Relaxed structures: F-43m InP(100) on P-31m BaSb2O6(11-20)

6 cells of InP(100) on 2 of BaSb2O6(11-20), with [010] along [0001]; the film is strained by +4.2% and −2.2% in the plane and −1.1% along its normal. The learned potential PET-MAD placed the film on the substrate, for up to three pairs of terminations. DFT then relaxed up to 6 Å on each side of the interface, with the rest of the substrate held and the rest of the film rigid, and the same atoms of each slab alone.

The interface (14 Ba, 48 In, 84 O, 48 P and 28 Sb atoms), relaxed in r2SCAN+rVV10:
222
Lattice="5.7583 0 0 0 18.4062 0 0 0 56" pbc="T T F"
O 3.975 1.765 6.935
O 3.968 7.436 6.931
O 3.975 10.968 6.935
O 3.968 16.639 6.931
O 4.524 4.601 7.751
O 4.524 13.804 7.751
Ba 5.619 9.2 7.96
Ba 5.619 18.403 7.96
Sb 3.295 3.063 8.061
O 2.006 4.6 8.133
Sb 3.294 6.137 8.06
Sb 3.295 12.266 8.061
O 2.006 13.803 8.133
Sb 3.294 15.34 8.06
O 1.864 1.932 8.999
O 1.864 7.271 8.998
O 1.864 11.135 8.999
O 1.864 16.474 8.998
O 4.148 2.797 9.808
O 4.148 6.406 9.805
O 4.148 12 9.808
O 4.148 15.609 9.805
O 3.994 0 10.054
O 3.994 9.203 10.054
Ba 0.183 4.601 10.479
Ba 0.183 13.804 10.479
Sb 2.878 1.539 10.69
Sb 2.878 7.663 10.689
Sb 2.878 10.742 10.69
Sb 2.878 16.866 10.689
O 1.72 -0.001 11.227
O 1.72 9.203 11.227
O 1.754 2.828 11.713
O 1.754 6.376 11.713
O 1.754 12.031 11.713
O 1.754 15.579 11.713
O 4 1.768 12.333
O 4 7.435 12.333
O 4 10.972 12.333
O 4 16.638 12.333
O 4 4.602 12.739
O 4 13.805 12.739
Ba 0 0 13.354
Sb 2.879 3.068 13.354
Sb 2.879 6.135 13.354
Ba 0 9.203 13.354
Sb 2.879 12.271 13.354
Sb 2.879 15.338 13.354
O 1.758 4.602 13.969
O 1.758 13.805 13.969
O 1.758 1.768 14.375
O 1.758 7.435 14.375
O 1.758 10.972 14.375
O 1.758 16.638 14.375
O 4 2.833 14.99
O 4 6.37 14.99
O 4 12.036 14.99
O 4 15.573 14.99
O 4 0 15.396
O 4 9.203 15.396
Sb 2.879 1.534 16.011
Ba 0 4.602 16.011
Sb 2.879 7.669 16.011
Sb 2.879 10.737 16.011
Ba 0 13.805 16.011
Sb 2.879 16.872 16.011
O 1.758 0 16.625
O 1.758 9.203 16.625
O 1.758 2.833 17.032
O 1.758 6.37 17.032
O 1.758 12.036 17.032
O 1.758 15.573 17.032
O 4 1.768 17.646
O 4 7.435 17.646
O 4 10.972 17.646
O 4 16.638 17.646
O 4 4.602 18.053
O 4 13.805 18.053
Ba 0 0 18.667
Sb 2.879 3.068 18.667
Sb 2.879 6.135 18.667
Ba 0 9.203 18.667
Sb 2.879 12.271 18.667
Sb 2.879 15.338 18.667
O 1.758 4.602 19.282
O 1.758 13.805 19.282
O 1.794 7.495 19.647
O 1.724 1.761 19.657
O 1.821 10.974 19.724
O 1.779 16.575 19.749
O 3.967 6.366 20.323
O 4.075 12.068 20.256
O 4.06 15.568 20.269
O 3.912 2.82 20.363
O 4.023 0.048 20.809
O 4.102 9.154 20.776
Sb 2.752 1.508 21.335
Sb 2.853 7.677 21.32
Sb 3.024 10.764 21.302
Ba 5.629 4.616 21.447
Ba 0.105 13.882 21.382
Sb 2.962 16.814 21.361
O 1.725 18.287 21.818
O 1.857 9.302 21.901
O 1.456 6.689 22.319
O 1.29 2.452 22.407
O 1.902 12.019 22.43
O 1.939 15.53 22.517
O 3.148 4.529 22.783
O 4.246 11.032 22.829
O 4.202 16.643 22.889
O 3.845 7.312 23.024
O 3.638 1.837 23.1
O 4.132 13.852 23.397
Ba 5.696 0.26 23.603
Ba 0.045 8.992 23.622
Sb 2.505 6.069 23.93
Sb 3.118 12.323 23.939
Sb 2.333 3.129 23.975
O 0.898 4.654 24.106
Sb 3.092 15.493 24.182
O 1.944 17.365 24.782
O 1.841 13.637 24.864
O 1.498 7.311 25.024
O 0.936 2.297 25.398
O 1.769 10.064 25.508
P 3.09 18.238 25.527
P 3.269 4.528 25.904
In 0 4.201 26.005
P 2.986 10.882 26.009
In 1.27 7.708 27.045
In 1.901 13.044 26.96
In 4.172 16.701 27.148
In 1.772 1.181 27.169
In 4.995 9.66 27.15
P 0.386 5.567 28.199
P 3.353 2.73 28.305
P 0.157 11.773 28.328
P 3.072 14.795 28.382
P 0.211 17.954 28.397
P 3.092 8.656 28.521
In 4.46 1.066 29.85
In 1.738 4.026 29.773
In 4.565 6.987 29.775
In 1.608 16.364 29.848
In 1.631 10.244 29.856
In 4.531 13.265 29.851
P 0.22 2.519 31.287
P 3.099 5.587 31.287
P 0.22 8.654 31.287
P 3.099 11.722 31.287
P 0.22 14.79 31.287
P 3.099 17.858 31.287
In 1.659 0.985 32.742
In 4.538 4.053 32.742
In 1.659 7.121 32.742
In 4.538 10.188 32.742
In 1.659 13.256 32.742
In 4.538 16.324 32.742
P 3.099 2.519 34.197
P 0.22 5.587 34.197
P 3.099 8.654 34.197
P 0.22 11.722 34.197
P 3.099 14.79 34.197
P 0.22 17.858 34.197
In 4.538 0.985 35.653
In 1.659 4.053 35.653
In 4.538 7.121 35.653
In 1.659 10.188 35.653
In 4.538 13.256 35.653
In 1.659 16.324 35.653
P 0.22 2.519 37.108
P 3.099 5.587 37.108
P 0.22 8.654 37.108
P 3.099 11.722 37.108
P 0.22 14.79 37.108
P 3.099 17.858 37.108
In 1.659 0.985 38.563
In 4.538 4.053 38.563
In 1.659 7.121 38.563
In 4.538 10.188 38.563
In 1.659 13.256 38.563
In 4.538 16.324 38.563
P 3.099 2.519 40.018
P 0.22 5.587 40.018
P 3.099 8.654 40.018
P 0.22 11.722 40.018
P 3.099 14.79 40.018
P 0.22 17.858 40.018
In 4.538 0.985 41.473
In 1.659 4.053 41.473
In 4.538 7.121 41.473
In 1.659 10.188 41.473
In 4.538 13.256 41.473
In 1.659 16.324 41.473
P 0.22 2.519 42.928
P 3.099 5.587 42.928
P 0.22 8.654 42.928
P 3.099 11.722 42.928
P 0.22 14.79 42.928
P 3.099 17.858 42.928
In 1.669 0.958 44.376
In 4.527 4.079 44.38
In 1.669 7.093 44.376
In 4.527 10.214 44.38
In 1.669 13.228 44.376
In 4.527 16.349 44.38
P 3.096 2.518 45.829
P 3.096 8.653 45.829
P 3.096 14.789 45.829
P 0.215 5.593 45.888
P 0.215 11.728 45.888
P 0.215 17.863 45.888
In 4.877 1.341 47.246
In 1.316 3.704 47.233
In 4.877 7.476 47.246
In 1.316 9.84 47.233
In 4.877 13.611 47.246
In 1.316 15.975 47.233
P 0.211 2.541 49.061
P 0.211 8.676 49.061
P 0.211 14.811 49.061

The strained slab of F-43m InP(100) alone (48 In and 48 P atoms), relaxed in r2SCAN+rVV10:
96
Lattice="5.7583 0 0 0 18.4062 0 0 0 38.4" pbc="T T F"
P 3.46 11.682 7.259
P 3.534 0.105 7.438
In 5.126 2.03 8.171
In 1.825 1.158 8.969
In 4.397 10.181 8.972
In 2.102 12.645 9.004
In 0.734 7.897 9.078
In 4.271 16.874 9.193
P 4.133 4.22 9.251
P 0.025 5.412 10.255
P 3.107 14.822 10.263
P 2.976 8.536 10.406
P 0.251 11.663 10.464
P 0.415 17.92 10.519
P 3.191 2.709 10.599
In 4.565 13.285 11.844
In 4.593 0.973 11.941
In 1.555 4.142 11.914
In 4.501 7.076 11.867
In 1.699 10.158 11.933
In 1.716 16.242 11.915
P 0.225 2.514 13.364
P 3.104 5.582 13.364
P 0.225 8.649 13.364
P 3.104 11.717 13.364
P 0.225 14.785 13.364
P 3.104 17.852 13.364
In 1.665 0.98 14.82
In 4.544 4.048 14.82
In 1.665 7.115 14.82
In 4.544 10.183 14.82
In 1.665 13.251 14.82
In 4.544 16.319 14.82
P 3.104 2.514 16.275
P 0.225 5.582 16.275
P 3.104 8.649 16.275
P 0.225 11.717 16.275
P 3.104 14.785 16.275
P 0.225 17.852 16.275
In 4.544 0.98 17.73
In 1.665 4.048 17.73
In 4.544 7.115 17.73
In 1.665 10.183 17.73
In 4.544 13.251 17.73
In 1.665 16.319 17.73
P 0.225 2.514 19.185
P 3.104 5.582 19.185
P 0.225 8.649 19.185
P 3.104 11.717 19.185
P 0.225 14.785 19.185
P 3.104 17.852 19.185
In 1.665 0.98 20.64
In 4.544 4.048 20.64
In 1.665 7.115 20.64
In 4.544 10.183 20.64
In 1.665 13.251 20.64
In 4.544 16.319 20.64
P 3.104 2.514 22.095
P 0.225 5.582 22.095
P 3.104 8.649 22.095
P 0.225 11.717 22.095
P 3.104 14.785 22.095
P 0.225 17.852 22.095
In 4.544 0.98 23.55
In 1.665 4.048 23.55
In 4.544 7.115 23.55
In 1.665 10.183 23.55
In 4.544 13.251 23.55
In 1.665 16.319 23.55
P 0.225 2.514 25.005
P 3.104 5.582 25.005
P 0.225 8.649 25.005
P 3.104 11.717 25.005
P 0.225 14.785 25.005
P 3.104 17.852 25.005
In 1.675 0.953 26.454
In 4.532 4.074 26.457
In 1.675 7.088 26.454
In 4.532 10.209 26.457
In 1.675 13.223 26.454
In 4.532 16.345 26.457
P 3.101 2.513 27.906
P 3.101 8.648 27.906
P 3.101 14.784 27.906
P 0.221 5.588 27.966
P 0.221 11.723 27.966
P 0.221 17.858 27.966
In 4.883 1.336 29.323
In 1.322 3.699 29.31
In 4.883 7.471 29.323
In 1.322 9.835 29.31
In 4.883 13.606 29.323
In 1.322 15.97 29.31
P 0.216 2.535 31.138
P 0.216 8.671 31.138
P 0.216 14.806 31.138

The interface (14 Ba, 48 In, 84 O, 48 P and 28 Sb atoms), relaxed in r2SCAN+rVV10:
222
Lattice="5.7583 0 0 0 18.4062 0 0 0 56" pbc="T T F"
O 3.975 1.765 7.604
O 3.968 7.436 7.601
O 3.975 10.968 7.604
O 3.968 16.639 7.601
O 4.524 4.601 8.421
O 4.524 13.804 8.421
Ba 5.619 9.2 8.629
Ba 5.619 18.403 8.629
Sb 3.295 3.063 8.73
Sb 3.294 6.137 8.73
Sb 3.295 12.266 8.73
Sb 3.294 15.34 8.73
O 2.006 4.6 8.802
O 2.006 13.803 8.802
O 1.864 1.932 9.668
O 1.864 7.271 9.667
O 1.864 11.135 9.668
O 1.864 16.474 9.667
O 4.148 2.797 10.477
O 4.148 6.406 10.475
O 4.148 12 10.477
O 4.148 15.609 10.475
O 3.994 0 10.723
O 3.994 9.203 10.723
Ba 0.183 4.601 11.149
Ba 0.183 13.804 11.149
Sb 2.878 1.539 11.359
Sb 2.878 7.663 11.358
Sb 2.878 10.742 11.359
Sb 2.878 16.866 11.358
O 1.72 -0.001 11.896
O 1.72 9.203 11.896
O 1.754 2.828 12.383
O 1.754 6.376 12.382
O 1.754 12.031 12.383
O 1.754 15.579 12.382
O 4 1.768 13.002
O 4 7.435 13.002
O 4 10.972 13.002
O 4 16.638 13.002
O 4 4.602 13.409
O 4 13.805 13.409
Ba 0 0 14.024
Sb 2.879 3.068 14.024
Sb 2.879 6.135 14.024
Ba 0 9.203 14.024
Sb 2.879 12.271 14.024
Sb 2.879 15.338 14.024
O 1.758 4.602 14.638
O 1.758 13.805 14.638
O 1.758 1.768 15.044
O 1.758 7.435 15.044
O 1.758 10.972 15.044
O 1.758 16.638 15.044
O 4 2.833 15.659
O 4 6.37 15.659
O 4 12.036 15.659
O 4 15.573 15.659
O 4 0 16.066
O 4 9.203 16.066
Sb 2.879 1.534 16.68
Ba 0 4.602 16.68
Sb 2.879 7.669 16.68
Sb 2.879 10.737 16.68
Ba 0 13.805 16.68
Sb 2.879 16.872 16.68
O 1.758 0 17.295
O 1.758 9.203 17.295
O 1.758 2.833 17.701
O 1.758 6.37 17.701
O 1.758 12.036 17.701
O 1.758 15.573 17.701
O 4 1.768 18.316
O 4 7.435 18.316
O 4 10.972 18.316
O 4 16.638 18.316
O 4 4.602 18.722
O 4 13.805 18.722
Ba 0 0 19.337
Sb 2.879 3.068 19.337
Sb 2.879 6.135 19.337
Ba 0 9.203 19.337
Sb 2.879 12.271 19.337
Sb 2.879 15.338 19.337
O 1.758 4.602 19.952
O 1.758 13.805 19.952
O 1.811 1.737 20.341
O 1.861 7.545 20.303
O 1.828 10.889 20.314
O 1.763 16.623 20.377
O 4.054 6.378 20.944
O 4.045 2.784 20.962
O 4.004 12.06 20.978
O 3.976 15.566 20.985
O 4.123 9.204 21.486
O 4.075 18.383 21.572
Sb 2.922 10.712 21.947
Sb 2.884 1.567 22.032
Sb 2.944 7.662 21.959
Sb 2.855 16.847 22.041
Ba 5.622 4.51 22.196
Ba 5.686 13.94 22.169
O 1.735 0.021 22.497
O 1.829 9.191 22.634
O 1.742 6.289 22.732
O 1.804 2.94 22.918
O 1.673 11.974 22.883
O 1.635 15.72 23.131
O 4.002 11.113 23.594
O 3.994 16.373 23.626
O 3.947 7.306 23.661
O 3.85 1.771 23.79
Ba 5.598 18.246 24.198
O 3.856 4.542 24.341
O 3.918 13.889 24.341
Sb 2.589 6.017 24.458
Sb 2.739 12.394 24.456
Ba 5.739 9.3 24.623
Sb 2.556 2.964 24.822
Sb 2.667 15.514 24.901
O 1.387 13.85 24.957
O 1.406 4.585 25.074
O 1.189 1.676 25.246
O 1.645 7.381 25.363
O 2.059 17.225 25.516
O 2.193 11.37 25.908
In 1.684 0.52 26.944
In 1.233 12.999 27.078
P 3.098 2.548 27.51
In 1.385 7.082 27.487
P 2.891 14.809 27.586
P 5.469 17.584 27.633
P 5.38 5.429 27.7
P 5.311 11.355 27.696
P 3.092 8.772 27.86
In 1.323 3.964 28.984
In 1.322 16.285 29.118
In 4.426 0.868 29.18
In 1.356 10.142 29.179
In 4.27 13.125 29.185
In 4.239 7.024 29.38
P 5.736 2.482 30.619
P 5.691 14.717 30.61
P 2.798 17.817 30.597
P 2.714 5.437 30.654
P 5.716 8.617 30.706
P 2.763 11.692 30.662
In 1.357 0.923 32.099
In 4.236 3.991 32.099
In 1.357 7.058 32.099
In 4.236 10.126 32.099
In 1.357 13.194 32.099
In 4.236 16.262 32.099
P 2.796 2.457 33.554
P 5.676 5.525 33.554
P 2.796 8.592 33.554
P 5.676 11.66 33.554
P 2.796 14.728 33.554
P 5.676 17.795 33.554
In 4.236 0.923 35.009
In 1.357 3.991 35.009
In 4.236 7.058 35.009
In 1.357 10.126 35.009
In 4.236 13.194 35.009
In 1.357 16.262 35.009
P 5.676 2.457 36.464
P 2.796 5.525 36.464
P 5.676 8.592 36.464
P 2.796 11.66 36.464
P 5.676 14.728 36.464
P 2.796 17.795 36.464
In 1.357 0.923 37.919
In 4.236 3.991 37.919
In 1.357 7.058 37.919
In 4.236 10.126 37.919
In 1.357 13.194 37.919
In 4.236 16.262 37.919
P 2.796 2.457 39.374
P 5.676 5.525 39.374
P 2.796 8.592 39.374
P 5.676 11.66 39.374
P 2.796 14.728 39.374
P 5.676 17.795 39.374
In 4.236 0.923 40.829
In 1.357 3.991 40.829
In 4.236 7.058 40.829
In 1.357 10.126 40.829
In 4.236 13.194 40.829
In 1.357 16.262 40.829
P 5.676 2.457 42.284
P 2.796 5.525 42.284
P 5.676 8.592 42.284
P 2.796 11.66 42.284
P 5.676 14.728 42.284
P 2.796 17.795 42.284
In 1.357 0.923 43.74
In 4.236 3.991 43.74
In 1.357 7.058 43.74
In 4.236 10.126 43.74
In 1.357 13.194 43.74
In 4.236 16.262 43.74
P 2.813 2.451 45.187
P 5.661 5.53 45.185
P 2.813 8.587 45.187
P 5.661 11.666 45.185
P 2.813 14.722 45.187
P 5.661 17.801 45.185
In 1.356 3.99 46.625
In 1.356 10.125 46.625
In 1.356 16.261 46.625
In 4.237 0.923 46.689
In 4.237 7.058 46.689
In 4.237 13.194 46.689
P 0.137 2.279 48.195
P 2.577 5.706 48.194
P 0.137 8.415 48.195
P 2.577 11.841 48.194
P 0.137 14.55 48.195
P 2.577 17.977 48.194
In 4.229 3.986 48.389
In 4.229 10.122 48.389
In 4.229 16.257 48.389

The strained slab of F-43m InP(100) alone (48 In and 48 P atoms), relaxed in r2SCAN+rVV10:
96
Lattice="5.7583 0 0 0 18.4062 0 0 0 34.56" pbc="T T F"
In 1.362 0.894 6.742
In 1.365 7.028 6.743
In 1.365 13.164 6.743
P 3.016 2.602 6.985
P 5.468 5.319 6.985
P 3.019 8.737 6.986
P 5.469 11.455 6.986
P 3.019 14.873 6.987
P 5.466 17.591 6.986
In 1.363 3.96 8.503
In 1.364 10.095 8.503
In 1.363 16.232 8.501
In 4.241 0.893 8.565
In 4.243 7.027 8.565
In 4.244 13.163 8.565
P 5.695 2.432 10.007
P 2.792 5.484 10.007
P 5.696 8.568 10.007
P 2.793 11.62 10.007
P 5.696 14.704 10.007
P 2.792 17.755 10.006
In 1.365 0.89 11.461
In 4.244 3.958 11.461
In 1.365 7.026 11.461
In 4.244 10.093 11.461
In 1.365 13.161 11.461
In 4.244 16.229 11.461
P 2.804 2.424 12.916
P 5.684 5.492 12.916
P 2.804 8.559 12.916
P 5.684 11.627 12.916
P 2.804 14.695 12.916
P 5.684 17.762 12.916
In 4.244 0.89 14.371
In 1.365 3.958 14.371
In 4.244 7.026 14.371
In 1.365 10.093 14.371
In 4.244 13.161 14.371
In 1.365 16.229 14.371
P 5.684 2.424 15.826
P 2.804 5.492 15.826
P 5.684 8.559 15.826
P 2.804 11.627 15.826
P 5.684 14.695 15.826
P 2.804 17.762 15.826
In 1.365 0.89 17.281
In 4.244 3.958 17.281
In 1.365 7.026 17.281
In 4.244 10.093 17.281
In 1.365 13.161 17.281
In 4.244 16.229 17.281
P 2.804 2.424 18.736
P 5.684 5.492 18.736
P 2.804 8.559 18.736
P 5.684 11.627 18.736
P 2.804 14.695 18.736
P 5.684 17.762 18.736
In 4.244 0.89 20.191
In 1.365 3.958 20.191
In 4.244 7.026 20.191
In 1.365 10.093 20.191
In 4.244 13.161 20.191
In 1.365 16.229 20.191
P 5.684 2.424 21.646
P 2.804 5.492 21.646
P 5.684 8.559 21.646
P 2.804 11.627 21.646
P 5.684 14.695 21.646
P 2.804 17.762 21.646
In 1.365 0.89 23.102
In 4.244 3.958 23.102
In 1.365 7.026 23.102
In 4.244 10.093 23.102
In 1.365 13.161 23.102
In 4.244 16.229 23.102
P 2.821 2.418 24.549
P 5.669 5.498 24.547
P 2.821 8.554 24.549
P 5.669 11.633 24.547
P 2.821 14.689 24.549
P 5.669 17.768 24.547
In 1.364 3.957 25.987
In 1.364 10.092 25.987
In 1.364 16.228 25.987
In 4.245 0.89 26.051
In 4.245 7.026 26.051
In 4.245 13.161 26.051
P 0.145 2.246 27.557
P 2.585 5.673 27.556
P 0.145 8.382 27.557
P 2.585 11.808 27.556
P 0.145 14.517 27.557
P 2.585 17.944 27.556
In 4.237 3.953 27.752
In 4.237 10.089 27.752
In 4.237 16.224 27.752
